Relaxed point defects in CuGa5Se8 (C2)

Each is one defect in a periodic cell, named by the atoms that it adds and removes. Nearby atoms may have rearranged, and its site needn't be the most stable one. Unless it was free, the lattice is the bulk crystal's, which may come from another functional.

One Se vacancy (Cu4Ga20Se31, charge +2), relaxed in r2SCAN:
55
Lattice="0 -10.9324 0 4.8285 -5.4662 -9.7741 12.4338 0 0.071" pbc="T T T"
Cu 4.862 -10.908 -9.767
Cu 11.062 -8.128 -9.732
Se 9.247 -12.188 -9.031
Se 15.485 -9.477 -9.011
Se 9.227 -6.728 -9.043
Ga 7.345 -13.58 -8.595
Ga 7.332 -8.135 -8.622
Ga 13.575 -10.808 -8.525
Ga 12.993 -5.84 -8.33
Se 11.52 -15.024 -7.863
Se 5.352 -12.395 -7.93
Se 11.585 -9.617 -7.884
Se 5.348 -6.948 -7.859
Se 8.103 -9.66 -6.768
Se 8.119 -4.182 -6.75
Se 14.339 -12.396 -6.737
Se 14.308 -6.974 -6.668
Ga 6.135 -11.004 -6.176
Ga 6.157 -5.506 -6.153
Ga 12.373 -13.678 -6.083
Ga 12.336 -8.354 -6.03
Se 10.457 -12.212 -5.56
Se 4.242 -9.514 -5.611
Se 10.477 -6.796 -5.568
Se 4.249 -4.02 -5.64
Ga 2.461 -11.01 -4.882
Ga 8.583 -8.217 -4.908
Ga 2.453 -5.472 -4.873
Ga 8.631 -2.766 -4.861
Se 6.821 -12.231 -4.145
Se 6.804 -6.753 -4.123
Se 13.065 -4.001 -4.099
Se 13.07 -9.543 -4.042
Ga 4.909 -8.259 -3.596
Ga 11.167 -5.461 -3.612
Ga 4.936 -2.801 -3.582
Ga 11.147 -10.982 -3.543
Se 2.97 -12.401 -2.983
Se 9.162 -9.597 -2.962
Se 2.967 -6.891 -2.99
Se 9.192 -4.174 -2.96
Se 5.687 -9.67 -1.861
Se 11.956 -6.857 -1.817
Se 5.72 -4.164 -1.809
Se 11.866 -1.413 -1.759
Ga 9.808 -7.715 -1.559
Ga 3.716 -10.851 -1.133
Ga 3.74 -5.365 -1.117
Ga 9.942 -2.676 -1.071
Se 1.819 -9.421 -0.718
Se 1.814 -4.008 -0.707
Se 8.032 -1.219 -0.716
Se 7.973 -6.809 -0.518
Cu 0.496 -0.275 -0.067
Cu 6.086 -8.232 -0.017

One Se vacancy (Cu4Ga20Se31, charge -2), loosely relaxed in r2SCAN:
55
Lattice="0 -10.9324 0 4.8285 -5.4662 -9.7741 12.4338 0 0.071" pbc="T T T"
Cu 11.059 -8.188 -9.728
Cu 11.117 -13.682 -9.582
Se 15.489 -14.961 -9.081
Se 9.247 -12.208 -9.087
Se 9.241 -6.732 -9.077
Se 15.445 -9.473 -9.021
Ga 7.336 -8.123 -8.658
Ga 7.332 -13.57 -8.639
Ga 13.573 -5.414 -8.561
Ga 13.6 -10.93 -8.467
Se 5.341 -12.361 -7.994
Se 11.606 -9.652 -7.886
Se 5.4 -6.897 -7.906
Se 11.693 -15.158 -7.711
Se 8.072 -9.699 -6.797
Se 14.318 -6.866 -6.665
Se 8.137 -4.107 -6.733
Se 14.258 -12.408 -6.648
Ga 6.079 -10.981 -6.212
Ga 6.206 -5.504 -6.156
Ga 12.347 -8.234 -6.138
Se 4.374 -3.98 -5.665
Se 4.23 -9.463 -5.595
Se 10.368 -6.869 -5.615
Se 10.721 -12.526 -5.496
Ga 12.331 -3.79 -5.34
Ga 14.829 -10.966 -4.902
Ga 8.623 -8.325 -4.881
Ga 14.617 -5.028 -4.938
Ga 8.674 -13.631 -4.804
Se 6.805 -12.169 -4.177
Se 13.025 -9.488 -4.099
Se 6.836 -6.805 -4.146
Ga 11.05 -5.254 -3.724
Ga 11.173 -11.059 -3.6
Ga 4.836 -8.159 -3.582
Ga 4.936 -2.773 -3.626
Se 2.911 -6.706 -3.14
Se 2.971 -12.354 -3.04
Se 9.213 -9.691 -2.976
Se 8.968 -4.158 -2.9
Se 11.832 -6.757 -1.957
Se 5.633 -9.531 -1.786
Se 5.659 -4.145 -1.828
Se 11.902 -1.512 -1.803
Ga 3.71 -10.844 -1.152
Ga 3.692 -5.393 -1.183
Ga 9.975 -8.078 -1.139
Ga 9.885 -2.67 -1.097
Se 1.791 -9.48 -0.708
Se 1.788 -4.01 -0.734
Se 8.008 -1.261 -0.654
Se 8.039 -6.769 -0.597
Cu 12.393 -5.443 -0.007
Cu 12.446 -0.034 0.041

One Se vacancy (Cu4Ga20Se31, charge +1, atomic moments summing to 0.7 μB), relaxed in r2SCAN:
55
Lattice="0 -10.9324 0 4.8285 -5.4662 -9.7741 12.4338 0 0.071" pbc="T T T"
Cu 4.878 -10.895 -9.768
Cu 11.154 -8.063 -9.677
Se 9.227 -6.721 -9.057
Se 9.255 -12.177 -9.036
Se 15.495 -9.473 -9.018
Ga 7.36 -13.569 -8.59
Ga 7.325 -8.118 -8.609
Ga 13.598 -10.812 -8.52
Ga 12.508 -6.216 -8.318
Se 11.481 -14.988 -7.854
Se 5.356 -12.396 -7.949
Se 11.62 -9.628 -7.857
Se 5.344 -6.931 -7.842
Se 8.094 -9.654 -6.769
Se 14.362 -12.382 -6.729
Se 14.32 -6.96 -6.667
Se 8.116 -4.183 -6.748
Ga 6.118 -11.013 -6.178
Ga 12.379 -13.689 -6.127
Ga 6.149 -5.483 -6.136
Ga 12.409 -8.332 -6.019
Se 4.238 -9.506 -5.61
Se 10.499 -6.814 -5.572
Se 4.247 -4.014 -5.612
Se 10.471 -12.207 -5.533
Ga 2.458 -11.002 -4.875
Ga 8.594 -8.216 -4.907
Ga 2.451 -5.51 -4.894
Ga 8.648 -2.763 -4.861
Se 6.824 -12.226 -4.155
Se 6.808 -6.752 -4.12
Se 13.079 -4.005 -4.125
Se 13.067 -9.553 -4.026
Ga 4.906 -8.247 -3.594
Ga 11.194 -5.474 -3.631
Ga 4.948 -2.798 -3.57
Ga 11.136 -10.99 -3.515
Se 2.985 -12.392 -2.98
Se 2.984 -6.87 -2.962
Se 9.227 -4.193 -2.984
Se 9.163 -9.566 -2.95
Se 5.685 -9.662 -1.862
Se 11.968 -6.851 -1.81
Se 5.72 -4.128 -1.769
Se 11.899 -1.438 -1.762
Ga 9.789 -7.644 -1.604
Ga 3.709 -10.836 -1.139
Ga 3.742 -5.344 -1.107
Ga 9.946 -2.681 -1.09
Se 8.089 -1.229 -0.89
Se 1.813 -9.413 -0.705
Se 1.817 -3.98 -0.702
Se 7.967 -6.796 -0.5
Cu 0.505 -0.285 -0.068
Cu 6.097 -8.235 -0.013

One Ga vacancy (Cu4Ga19Se32, charge -3), loosely relaxed in r2SCAN:
55
Lattice="0 -10.9324 0 4.8285 -5.4662 -9.7741 12.4338 0 0.071" pbc="T T T"
Cu 11.059 -8.179 -9.725
Cu 4.816 -5.46 -9.746
Se 9.243 -12.202 -9.053
Se 9.234 -6.746 -9.059
Se 15.427 -14.966 -9.011
Se 15.46 -9.503 -9.035
Ga 7.35 -13.588 -8.615
Ga 13.539 -10.862 -8.561
Ga 7.314 -8.121 -8.633
Ga 13.549 -5.493 -8.472
Se 11.589 -15.079 -7.911
Se 5.374 -12.365 -7.932
Se 11.562 -9.658 -7.883
Se 5.377 -6.901 -7.887
Se 14.275 -12.388 -6.697
Se 8.071 -9.643 -6.744
Se 8.111 -4.17 -6.741
Se 14.267 -6.807 -6.614
Ga 12.434 -8.188 -6.221
Ga 6.114 -10.997 -6.14
Ga 6.079 -5.447 -6.112
Ga 12.334 -13.823 -6.032
Se 10.443 -12.229 -5.577
Se 4.237 -9.504 -5.573
Se 10.446 -6.802 -5.562
Se 4.23 -4.1 -5.563
Ga 8.627 -8.224 -4.854
Ga 8.632 -2.755 -4.851
Ga 14.845 -10.977 -4.818
Se 6.812 -12.235 -4.129
Se 13.022 -9.497 -4.137
Se 6.816 -6.795 -4.138
Se 13.029 -4.086 -4.14
Ga 4.922 -2.894 -3.675
Ga 11.152 -10.997 -3.566
Ga 11.183 -5.437 -3.596
Ga 4.828 -8.187 -3.494
Se 2.996 -6.813 -3.086
Se 2.984 -12.385 -3.008
Se 9.19 -9.645 -2.968
Se 9.146 -4.17 -2.96
Se 5.696 -9.655 -1.832
Se 11.881 -6.901 -1.829
Se 5.669 -4.148 -1.798
Se 11.885 -1.43 -1.772
Ga 3.709 -5.489 -1.233
Ga 3.722 -10.857 -1.145
Ga 9.947 -8.123 -1.079
Ga 9.911 -2.653 -1.088
Se 1.8 -9.498 -0.674
Se 8.026 -6.75 -0.651
Se 1.828 -4.035 -0.697
Se 8.016 -1.27 -0.658
Cu 6.203 -8.18 0.014
Cu 12.446 -5.467 0.036

One interstitial Se atom (Cu4Ga20Se33, charge -2), loosely relaxed in r2SCAN:
57
Lattice="0 -10.9324 0 4.8285 -5.4662 -9.7741 12.4338 0 0.071" pbc="T T T"
Cu 17.235 -16.295 -9.659
Se 9.267 -12.318 -9.177
Se 15.394 -14.911 -9.053
Se 15.44 -9.594 -9.06
Se 9.167 -6.863 -9.139
Ga 7.359 -13.655 -8.665
Ga 7.219 -8.159 -8.681
Ga 13.593 -5.489 -8.744
Ga 13.531 -10.943 -8.539
Se 11.454 -15.577 -8.284
Se 5.415 -12.444 -7.959
Se 5.291 -6.896 -7.95
Se 11.554 -9.731 -7.871
Se 10.969 -13.691 -6.756
Se 14.591 -12.386 -6.766
Se 8.012 -9.57 -6.803
Se 14.305 -7.035 -6.822
Se 8.036 -4.251 -6.79
Ga 6.179 -11.076 -6.176
Ga 6.105 -5.558 -6.187
Ga 12.34 -8.333 -6.139
Se 4.354 -9.487 -5.725
Se 4.175 -4.137 -5.661
Se 10.462 -6.821 -5.624
Ga 12.809 -13.252 -5.332
Se 9.844 -11.648 -5.257
Ga 2.536 -10.888 -4.987
Ga 2.469 -5.723 -4.978
Ga 8.744 -2.791 -4.945
Ga 8.634 -8.277 -4.793
Se 6.705 -12.403 -4.191
Se 6.814 -6.754 -4.168
Se 13.086 -9.543 -4.131
Se 13.213 -4.334 -3.98
Ga 11.807 -11.69 -3.851
Ga 4.998 -8.325 -3.667
Ga 11.19 -5.641 -3.608
Ga 4.81 -2.856 -3.643
Se 2.909 -12.365 -3.074
Se 3.016 -7.066 -3.06
Se 9.272 -4.231 -3.066
Se 9.14 -9.589 -2.924
Se 5.688 -9.791 -1.973
Se 5.612 -4.231 -1.89
Se 11.854 -6.996 -1.797
Se 11.928 -1.504 -1.605
Ga 3.702 -10.899 -1.179
Ga 9.811 -8.128 -1.176
Ga 3.667 -5.469 -1.185
Ga 9.964 -2.771 -1.149
Se 8.033 -1.458 -0.766
Se 1.798 -9.515 -0.74
Se 1.753 -4.102 -0.735
Se 7.941 -6.75 -0.62
Cu 6.23 -8.35 -0.14
Cu 12.423 -5.556 0.047
Cu 6.195 -2.845 -0.002

One interstitial Se atom (Cu4Ga20Se33, charge -1, atomic moments summing to 0.8 μB), loosely relaxed in r2SCAN:
57
Lattice="0 -10.9324 0 4.8285 -5.4662 -9.7741 12.4338 0 0.071" pbc="T T T"
Cu 17.25 -16.323 -9.7
Cu 11.027 -13.779 -9.589
Se 9.192 -12.228 -9.16
Se 15.424 -14.917 -9.068
Se 15.46 -9.583 -9.067
Se 9.152 -6.881 -9.126
Ga 13.713 -5.578 -8.787
Ga 7.196 -8.173 -8.69
Ga 7.332 -13.643 -8.645
Ga 13.563 -10.933 -8.545
Se 11.532 -4.829 -8.272
Se 5.396 -12.422 -7.954
Se 5.291 -6.886 -7.96
Se 11.574 -9.736 -7.891
Se 11.061 -13.793 -6.926
Se 8.007 -9.569 -6.815
Se 14.342 -7.075 -6.819
Se 14.634 -12.342 -6.75
Se 8.046 -4.202 -6.747
Ga 6.167 -11.039 -6.184
Ga 6.125 -5.562 -6.185
Ga 12.351 -8.345 -6.146
Se 4.198 -4.127 -5.658
Se 4.378 -9.452 -5.632
Se 10.465 -6.84 -5.648
Se 9.842 -11.764 -5.455
Ga 12.821 -13.245 -5.388
Ga 2.542 -10.856 -4.953
Ga 2.486 -5.717 -4.996
Ga 8.556 -13.658 -4.854
Ga 8.639 -8.292 -4.806
Se 6.844 -6.753 -4.155
Se 6.64 -12.298 -4.126
Se 13.05 -9.566 -4.129
Se 13.206 -4.335 -4.03
Ga 11.717 -11.683 -3.918
Ga 5.023 -8.285 -3.579
Ga 11.183 -5.646 -3.645
Ga 4.784 -2.846 -3.629
Se 3.005 -7.051 -3.055
Se 9.257 -4.24 -3.084
Se 2.907 -12.332 -3.045
Se 9.178 -9.647 -2.973
Se 5.617 -4.223 -1.897
Se 5.7 -9.688 -1.789
Se 11.828 -6.99 -1.815
Se 11.901 -1.495 -1.673
Ga 9.81 -8.176 -1.207
Ga 3.646 -5.43 -1.234
Ga 9.976 -2.813 -1.181
Ga 3.699 -10.89 -1.137
Se 1.728 -4.086 -0.766
Se 8.054 -1.487 -0.794
Se 1.797 -9.501 -0.73
Se 7.948 -6.798 -0.583
Cu 12.418 -5.556 0.022
Cu 6.195 -2.821 0.001

One interstitial Cu atom (Cu5Ga20Se32, charge +1), relaxed in r2SCAN:
57
Lattice="0 -10.9324 0 4.8285 -5.4662 -9.7741 12.4338 0 0.071" pbc="T T T"
Se 15.478 -15.056 -9.134
Se 9.259 -12.217 -9.048
Se 15.455 -9.451 -9.021
Se 9.254 -6.738 -9.041
Ga 7.374 -13.618 -8.633
Ga 13.521 -10.789 -8.643
Ga 7.349 -8.12 -8.624
Ga 13.513 -5.42 -8.563
Se 5.442 -12.261 -7.998
Se 11.577 -15.106 -7.881
Se 11.556 -9.635 -7.876
Se 5.364 -6.935 -7.912
Cu 16.064 -13.667 -7.306
Se 14.216 -12.295 -6.683
Se 8.098 -9.644 -6.746
Se 14.312 -6.922 -6.712
Se 8.09 -4.173 -6.748
Ga 6.175 -5.567 -6.169
Ga 12.309 -13.75 -6.096
Ga 6.142 -10.964 -6.116
Ga 12.344 -8.263 -6.116
Se 10.435 -12.236 -5.572
Se 4.233 -9.495 -5.609
Se 10.45 -6.768 -5.572
Se 4.258 -4.103 -5.517
Ga 8.634 -8.24 -4.851
Ga 2.433 -10.938 -4.835
Ga 14.796 -5.542 -4.795
Ga 8.623 -2.771 -4.848
Se 6.802 -12.235 -4.126
Se 13.016 -9.493 -4.085
Se 6.816 -6.77 -4.126
Se 13.015 -4.038 -4.084
Ga 11.123 -10.992 -3.55
Ga 4.914 -8.255 -3.576
Ga 11.104 -5.524 -3.548
Ga 4.919 -2.766 -3.52
Se 2.942 -12.382 -2.974
Se 9.167 -9.643 -2.955
Se 2.951 -6.922 -2.972
Se 9.152 -4.175 -2.954
Se 5.689 -9.65 -1.831
Se 11.905 -6.908 -1.801
Se 5.701 -4.19 -1.813
Se 11.903 -1.472 -1.824
Ga 3.727 -10.851 -1.11
Ga 9.924 -8.086 -1.123
Ga 3.724 -5.387 -1.116
Ga 9.922 -2.636 -1.102
Se 1.804 -9.486 -0.694
Se 1.824 -3.994 -0.71
Se 8.002 -1.278 -0.66
Se 8.006 -6.761 -0.648
Cu 6.21 -8.206 0.029
Cu 12.403 -5.379 -0.025
Cu 6.213 -2.725 0.036
Cu 0.091 -0.075 -0.033

One interstitial Ga atom (Cu4Ga21Se32, charge +3), loosely relaxed in r2SCAN:
57
Lattice="0 -10.9324 0 4.8285 -5.4662 -9.7741 12.4338 0 0.071" pbc="T T T"
Se 15.465 -15.062 -9.178
Se 9.249 -12.168 -9.067
Se 9.252 -6.734 -9.062
Se 15.45 -9.402 -9.038
Ga 13.487 -10.692 -8.778
Ga 7.445 -13.656 -8.689
Ga 7.344 -8.114 -8.66
Ga 13.437 -5.461 -8.532
Se 5.467 -12.206 -8.043
Se 11.55 -15.079 -7.911
Se 11.532 -9.631 -7.908
Se 5.352 -6.936 -7.931
Ga 16.078 -13.642 -7.362
Se 8.094 -9.634 -6.772
Se 8.113 -4.151 -6.778
Se 14.192 -12.251 -6.701
Se 14.312 -6.927 -6.736
Ga 6.243 -5.594 -6.226
Ga 12.256 -13.778 -6.087
Ga 6.145 -10.893 -6.071
Ga 12.323 -8.258 -6.146
Se 10.434 -12.212 -5.6
Se 4.224 -9.455 -5.637
Se 10.445 -6.751 -5.605
Se 4.262 -4.102 -5.518
Ga 8.632 -8.218 -4.874
Ga 8.625 -2.749 -4.865
Ga 2.462 -10.891 -4.804
Ga 14.723 -5.553 -4.811
Se 6.812 -12.197 -4.135
Se 13.019 -9.474 -4.122
Se 6.821 -6.734 -4.147
Se 13.002 -4.01 -4.081
Ga 11.132 -10.969 -3.579
Ga 4.918 -8.216 -3.593
Ga 11.078 -5.502 -3.583
Ga 4.928 -2.675 -3.479
Se 2.914 -12.372 -2.974
Se 9.164 -9.631 -2.976
Se 2.945 -6.898 -3.001
Se 9.141 -4.146 -2.966
Se 5.68 -9.63 -1.859
Se 11.908 -6.897 -1.846
Se 5.696 -4.176 -1.85
Se 11.908 -1.424 -1.831
Ga 9.901 -8.018 -1.224
Ga 3.704 -5.357 -1.155
Ga 3.731 -10.836 -1.121
Ga 9.928 -2.599 -1.138
Se 1.803 -9.454 -0.741
Se 7.973 -6.757 -0.684
Se 1.795 -3.99 -0.73
Se 8.004 -1.242 -0.687
Cu 12.342 -5.345 -0.093
Cu 6.168 -8.185 0
Cu 6.219 -2.71 0
Cu 0.141 -0.06 -0.034

One interstitial Ga atom (Cu4Ga21Se32, charge +1), loosely relaxed in r2SCAN:
57
Lattice="0 -10.9324 0 4.8285 -5.4662 -9.7741 12.4338 0 0.071" pbc="T T T"
Cu 4.862 -10.959 -9.712
Se 9.145 -6.92 -9.341
Se 9.272 -12.21 -9.062
Se 15.587 -14.939 -9.029
Se 15.498 -9.496 -9.001
Ga 7.371 -13.589 -8.603
Ga 13.618 -10.93 -8.631
Ga 7.244 -8.223 -8.56
Ga 13.729 -5.388 -8.583
Se 11.738 -14.948 -8
Se 5.401 -12.402 -7.87
Se 11.615 -9.816 -7.919
Se 5.368 -6.904 -7.907
Ga 11.143 -6.561 -7.9
Se 8.148 -4.212 -6.757
Se 14.355 -12.42 -6.726
Se 8.13 -9.651 -6.714
Se 14.418 -6.915 -6.7
Ga 12.376 -8.245 -6.259
Ga 6.16 -5.52 -6.157
Ga 12.391 -13.707 -6.053
Ga 6.168 -11.021 -6.119
Se 10.476 -12.261 -5.567
Se 4.276 -9.51 -5.631
Se 4.252 -4.038 -5.622
Se 10.435 -6.814 -5.288
Ga 14.863 -10.961 -4.873
Ga 2.446 -5.508 -4.867
Ga 8.566 -8.274 -4.767
Ga 8.667 -2.799 -4.845
Se 13.034 -9.5 -4.184
Se 6.843 -12.27 -4.109
Se 6.787 -6.758 -4.123
Se 13.035 -4.061 -4.082
Ga 11.168 -10.993 -3.559
Ga 4.899 -8.242 -3.616
Ga 4.919 -2.796 -3.606
Ga 11.128 -5.492 -3.359
Se 2.956 -12.362 -3.048
Se 2.938 -6.931 -2.98
Se 9.192 -9.702 -2.919
Se 9.157 -4.151 -2.9
Se 5.705 -9.654 -1.885
Se 5.69 -4.263 -1.915
Se 11.949 -1.451 -1.804
Se 11.986 -6.946 -1.726
Ga 3.681 -10.768 -1.262
Ga 10.001 -8.155 -1.107
Ga 3.708 -5.401 -1.129
Ga 10 -2.665 -1.078
Se 1.805 -9.45 -0.692
Se 8.099 -6.767 -0.739
Se 1.783 -4.048 -0.687
Se 8.069 -1.309 -0.624
Cu 6.207 -8.109 -0.126
Cu 6.345 -2.927 -0.05
Cu 0.073 -0.028 -0.022

One interstitial Ga atom (Cu4Ga21Se32, charge +2, atomic moments summing to 0.7 μB), loosely relaxed in r2SCAN:
57
Lattice="0 -10.9324 0 4.8285 -5.4662 -9.7741 12.4338 0 0.071" pbc="T T T"
Cu 4.839 -10.978 -9.762
Cu 11.132 -8.202 -9.668
Se 9.032 -6.871 -9.308
Se 15.593 -14.921 -9.033
Se 9.271 -12.212 -9.042
Se 15.488 -9.51 -9.01
Ga 7.365 -13.595 -8.612
Ga 13.594 -10.905 -8.608
Ga 7.156 -8.256 -8.551
Ga 13.756 -5.396 -8.632
Se 11.759 -14.959 -8.04
Se 5.388 -12.41 -7.902
Se 5.317 -6.899 -7.893
Ga 10.966 -6.408 -7.911
Se 11.618 -9.716 -7.836
Se 8.109 -9.689 -6.757
Se 8.158 -4.22 -6.773
Se 14.341 -12.422 -6.74
Se 14.358 -6.915 -6.707
Ga 6.175 -5.527 -6.164
Ga 6.147 -11.051 -6.13
Ga 12.482 -8.369 -6.075
Ga 12.387 -13.704 -6.047
Se 10.475 -12.262 -5.569
Se 4.273 -9.522 -5.636
Se 4.287 -4.035 -5.588
Se 10.532 -6.899 -5.416
Ga 2.476 -11.017 -4.93
Ga 2.476 -5.51 -4.882
Ga 8.66 -2.808 -4.863
Ga 8.565 -8.305 -4.839
Se 6.862 -12.265 -4.114
Se 13.105 -9.569 -4.062
Se 6.829 -6.765 -4.136
Se 13.072 -4.043 -4.095
Ga 4.924 -8.247 -3.63
Ga 4.964 -2.805 -3.562
Ga 11.161 -11.026 -3.539
Ga 11.18 -5.47 -3.442
Se 2.973 -12.404 -3.027
Se 9.204 -9.67 -2.95
Se 2.984 -6.913 -2.986
Se 9.178 -4.198 -2.947
Se 5.713 -9.669 -1.896
Se 11.965 -6.946 -1.792
Se 5.731 -4.185 -1.789
Se 11.933 -1.48 -1.789
Ga 3.663 -10.738 -1.303
Ga 9.985 -8.13 -1.108
Ga 3.74 -5.392 -1.112
Ga 9.982 -2.701 -1.092
Se 1.786 -9.446 -0.699
Se 8.068 -6.76 -0.702
Se 1.782 -4.066 -0.705
Se 8.078 -1.277 -0.666
Cu 6.174 -8.116 -0.144
Cu 0.061 -0.034 -0.025

Se in place of one Cu atom (Cu3Ga20Se33, charge +3), relaxed in r2SCAN:
56
Lattice="0 -10.9324 0 4.8285 -5.4662 -9.7741 12.4338 0 0.071" pbc="T T T"
Se 9.248 -12.239 -9.076
Se 15.395 -14.836 -8.979
Se 15.464 -9.476 -9.017
Se 9.242 -6.72 -9.024
Ga 13.536 -10.834 -8.574
Ga 7.436 -8.219 -8.62
Ga 7.325 -13.499 -8.491
Ga 13.488 -5.478 -8.522
Se 11.596 -15.095 -7.887
Se 5.328 -12.351 -7.899
Se 11.559 -9.637 -7.9
Se 5.418 -7.059 -7.712
Se 8.098 -4.186 -6.753
Se 14.304 -12.377 -6.734
Se 8.118 -9.678 -6.729
Se 14.323 -6.929 -6.697
Ga 12.361 -13.722 -6.113
Ga 6.134 -10.99 -6.125
Ga 12.334 -8.264 -6.14
Ga 6.162 -5.479 -6.03
Se 10.436 -12.248 -5.618
Se 4.248 -9.49 -5.61
Se 10.448 -6.769 -5.59
Se 4.231 -4.043 -5.599
Ga 8.637 -8.226 -4.859
Ga 2.406 -5.511 -4.866
Ga 14.855 -10.969 -4.843
Ga 8.615 -2.76 -4.846
Se 6.804 -12.233 -4.114
Se 13.032 -9.497 -4.113
Se 6.829 -6.77 -4.074
Se 13.02 -4.03 -4.092
Ga 11.106 -10.933 -3.684
Ga 4.912 -8.255 -3.585
Ga 11.131 -5.525 -3.583
Ga 4.923 -2.804 -3.574
Se 2.937 -12.397 -3.018
Se 9.167 -9.654 -2.957
Se 2.962 -6.915 -2.966
Se 9.154 -4.202 -2.971
Se 11.845 -1.562 -1.976
Se 5.655 -9.639 -1.813
Se 11.93 -6.887 -1.811
Se 5.7 -4.169 -1.811
Ga 3.768 -10.96 -1.181
Ga 9.934 -8.035 -1.221
Ga 3.728 -5.367 -1.133
Ga 9.819 -2.742 -1.074
Se 1.858 -9.377 -0.739
Se 1.797 -4.013 -0.689
Se 8.012 -1.248 -0.677
Se 8.019 -6.774 -0.633
Cu 6.218 -8.194 0.034
Cu 6.218 -2.7 0.032
Se 12.422 -10.932 0.054
Cu 12.434 -5.451 0.066

Se in place of one Cu atom (Cu3Ga20Se33, charge +1), relaxed in r2SCAN:
56
Lattice="0 -10.9324 0 4.8285 -5.4662 -9.7741 12.4338 0 0.071" pbc="T T T"
Cu 11.046 -13.659 -9.731
Se 5.045 -15.977 -9.107
Se 9.292 -12.159 -9.07
Se 15.46 -9.473 -9.062
Se 15.212 -14.721 -8.956
Se 9.254 -6.754 -9.046
Ga 13.555 -10.84 -8.598
Ga 7.441 -8.245 -8.644
Ga 13.468 -5.452 -8.609
Ga 7.395 -13.486 -8.543
Se 11.552 -15.121 -7.884
Se 5.364 -12.367 -7.926
Se 11.576 -9.646 -7.9
Se 5.477 -7.136 -7.668
Se 14.311 -6.929 -6.755
Se 8.094 -4.192 -6.766
Se 14.294 -12.351 -6.698
Se 8.118 -9.69 -6.729
Ga 12.339 -13.724 -6.133
Ga 6.125 -11.003 -6.147
Ga 12.349 -8.277 -6.136
Ga 6.182 -5.527 -6.038
Se 10.41 -12.255 -5.666
Se 4.227 -9.522 -5.594
Se 10.455 -6.782 -5.593
Se 4.242 -4.066 -5.621
Ga 8.639 -8.243 -4.855
Ga 14.827 -5.527 -4.852
Ga 8.626 -2.781 -4.865
Ga 14.8 -10.951 -4.803
Se 6.792 -12.252 -4.139
Se 12.979 -9.499 -4.091
Se 13.035 -4.049 -4.124
Se 6.842 -6.794 -4.043
Ga 11.094 -11.052 -3.626
Ga 4.917 -8.272 -3.589
Ga 11.12 -5.511 -3.584
Ga 4.893 -2.806 -3.602
Se 2.919 -12.398 -3.004
Se 9.153 -9.673 -2.983
Se 2.957 -6.928 -3.01
Se 9.124 -4.223 -2.997
Se 11.85 -1.552 -1.968
Se 5.661 -9.642 -1.808
Se 11.887 -6.901 -1.822
Se 5.682 -4.17 -1.847
Ga 3.763 -10.953 -1.175
Ga 9.875 -8.062 -1.23
Ga 3.723 -5.387 -1.165
Ga 9.929 -2.678 -1.165
Se 1.924 -9.362 -0.716
Se 7.979 -6.729 -0.664
Se 1.797 -4.034 -0.717
Se 8.008 -1.301 -0.71
Cu 6.227 -2.736 0.018
Cu 12.425 -5.466 0.053

Se in place of one Ga atom (Cu4Ga19Se33, charge +1), relaxed in r2SCAN:
56
Lattice="0 -10.9324 0 4.8285 -5.4662 -9.7741 12.4338 0 0.071" pbc="T T T"
Cu 11.013 -13.648 -9.734
Cu 11.036 -8.159 -9.719
Se 9.292 -12.125 -9.14
Se 9.214 -6.713 -9.054
Se 15.446 -14.932 -9.011
Se 15.458 -9.478 -8.953
Se 7.381 -13.603 -8.718
Ga 13.533 -10.852 -8.579
Ga 7.308 -8.092 -8.616
Ga 13.531 -5.374 -8.578
Se 5.332 -12.338 -8.05
Se 11.563 -15.101 -7.865
Se 11.561 -9.653 -7.889
Se 5.378 -6.846 -7.894
Se 8.086 -9.64 -6.777
Se 14.317 -12.376 -6.719
Se 14.305 -6.909 -6.729
Se 8.284 -4.425 -6.435
Ga 6.157 -11.001 -6.18
Ga 12.355 -13.725 -6.111
Ga 12.348 -8.27 -6.118
Ga 6.189 -5.539 -6.074
Se 4.243 -9.534 -5.624
Se 10.462 -6.803 -5.565
Se 4.267 -4.041 -5.624
Se 10.452 -12.256 -5.536
Ga 14.853 -5.496 -4.852
Ga 14.838 -10.975 -4.827
Ga 8.631 -8.258 -4.847
Ga 8.655 -2.808 -4.749
Se 6.806 -12.233 -4.164
Se 13.034 -9.507 -4.086
Se 6.801 -6.833 -4.078
Se 13.031 -4.045 -4.102
Ga 4.909 -8.291 -3.591
Ga 11.113 -5.513 -3.555
Ga 4.914 -2.781 -3.615
Ga 11.136 -10.998 -3.537
Se 2.934 -12.399 -3.015
Se 9.167 -9.665 -2.954
Se 2.963 -6.897 -3.017
Se 9.213 -4.154 -2.836
Se 5.645 -9.655 -1.806
Se 11.852 -6.913 -1.802
Se 5.708 -4.124 -1.838
Se 11.926 -1.434 -1.764
Ga 3.69 -10.891 -1.163
Ga 3.711 -5.294 -1.243
Ga 9.89 -8.129 -1.086
Ga 9.955 -2.625 -1.016
Se 1.694 -9.46 -0.883
Se 1.787 -3.99 -0.701
Se 7.983 -6.746 -0.646
Se 8.02 -1.276 -0.644
Cu 0.012 -10.888 -0.016
Cu 12.39 -5.41 0.013
